Relaxed crystal structures

NbFeSb (F-43m), relaxed in r2SCAN+rVV10:
{"group": "F-43m", "cell": {"a": 5.908}, "sites": [["Nb", "4a", 0, 0, 0], ["Fe", "4c", 0.25, 0.25, 0.25], ["Sb", "4b", 0.5, 0.5, 0.5]]}

NbFeAs (Pnma), relaxed in r2SCAN+rVV10:
{"group": "Pnma", "cell": {"a": 6.326, "b": 3.685, "c": 7.299}, "sites": [["Nb", "4c", 0.028, 0.25, 0.176], ["Fe", "4c", 0.1449, 0.25, 0.5632], ["As", "4c", 0.7703, 0.25, 0.6237]]}

NbRuBi (F-43m), relaxed in r2SCAN+rVV10:
{"group": "F-43m", "cell": {"a": 6.254}, "sites": [["Nb", "4a", 0, 0, 0], ["Ru", "4c", 0.25, 0.25, 0.25], ["Bi", "4b", 0.5, 0.5, 0.5]]}

NbRuBi (I4/mmm), relaxed in r2SCAN+rVV10:
{"group": "I4/mmm", "cell": {"a": 3.369, "c": 23.103}, "sites": [["Bi", "4e", 0, 0, 0.0804], ["Nb", "4e", 0, 0, 0.3339], ["Ru", "4e", 0, 0, 0.2161]]}

NbRuBi (P4mm), relaxed in r2SCAN+rVV10:
{"group": "P4mm", "cell": {"a": 3.144, "c": 12.399}, "sites": [["Bi", "1a", 0, 0, 0], ["Nb", "1b", 0.5, 0.5, 0.1797], ["Ru", "1a", 0, 0, 0.3183], ["Nb", "1b", 0.5, 0.5, 0.4412], ["Ru", "1a", 0, 0, 0.5598], ["Bi", "1b", 0.5, 0.5, 0.7175]]}

NbRuBi (I4mm), relaxed in r2SCAN+rVV10:
{"group": "I4mm", "cell": {"a": 3.198, "c": 75.479}, "sites": [["Nb", "2a", 0, 0, 0], ["Nb", "2a", 0, 0, 0.0404], ["Nb", "2a", 0, 0, 0.0812], ["Nb", "2a", 0, 0, 0.1224], ["Nb", "2a", 0, 0, 0.9169], ["Nb", "2a", 0, 0, 0.9585], ["Ru", "2a", 0, 0, 0.4398], ["Ru", "2a", 0, 0, 0.4793], ["Ru", "2a", 0, 0, 0.52], ["Ru", "2a", 0, 0, 0.5606], ["Ru", "2a", 0, 0, 0.6013], ["Ru", "2a", 0, 0, 0.6408], ["Bi", "2a", 0, 0, 0.1667], ["Bi", "2a", 0, 0, 0.2135], ["Bi", "2a", 0, 0, 0.2545], ["Bi", "2a", 0, 0, 0.3001], ["Bi", "2a", 0, 0, 0.341], ["Bi", "2a", 0, 0, 0.3883]]}

RuVN (P3m1), relaxed in r2SCAN+rVV10:
{"group": "P3m1", "cell": {"a": 2.731, "c": 14.649}, "sites": [["V", "1a", 0, 0, 0], ["N", "1b", "1/3", "2/3", 0.0873], ["V", "1a", 0, 0, 0.1783], ["N", "1b", "1/3", "2/3", 0.2651], ["V", "1a", 0, 0, 0.3598], ["N", "1b", "1/3", "2/3", 0.4348], ["Ru", "1b", "1/3", "2/3", 0.5689], ["Ru", "1a", 0, 0, 0.708], ["Ru", "1b", "1/3", "2/3", 0.8506]]}

RuVN (P3m1), relaxed in r2SCAN+rVV10:
{"group": "P3m1", "cell": {"a": 2.721, "c": 28.556}, "sites": [["V", "1a", 0, 0, 0], ["N", "1b", "1/3", "2/3", 0.0454], ["V", "1a", 0, 0, 0.0915], ["N", "1b", "1/3", "2/3", 0.1376], ["V", "1a", 0, 0, 0.1837], ["N", "1b", "1/3", "2/3", 0.2298], ["V", "1a", 0, 0, 0.2758], ["N", "1b", "1/3", "2/3", 0.3219], ["V", "1a", 0, 0, 0.3681], ["N", "1b", "1/3", "2/3", 0.4138], ["V", "1a", 0, 0, 0.4599], ["N", "1b", "1/3", "2/3", 0.5043], ["Ru", "1c", "2/3", "1/3", 0.5534], ["Ru", "1b", "1/3", "2/3", 0.6281], ["Ru", "1c", "2/3", "1/3", 0.7021], ["Ru", "1b", "1/3", "2/3", 0.7768], ["Ru", "1c", "2/3", "1/3", 0.8498], ["Ru", "1b", "1/3", "2/3", 0.9243]]}

VRuSb (I4mm), relaxed in r2SCAN+rVV10:
{"group": "I4mm", "cell": {"a": 2.999, "c": 25.035}, "sites": [["Sb", "2a", 0, 0, 0], ["V", "2a", 0, 0, 0.5809], ["Ru", "2a", 0, 0, 0.1471], ["V", "2a", 0, 0, 0.7022], ["Ru", "2a", 0, 0, 0.2618], ["Sb", "2a", 0, 0, 0.8348]]}
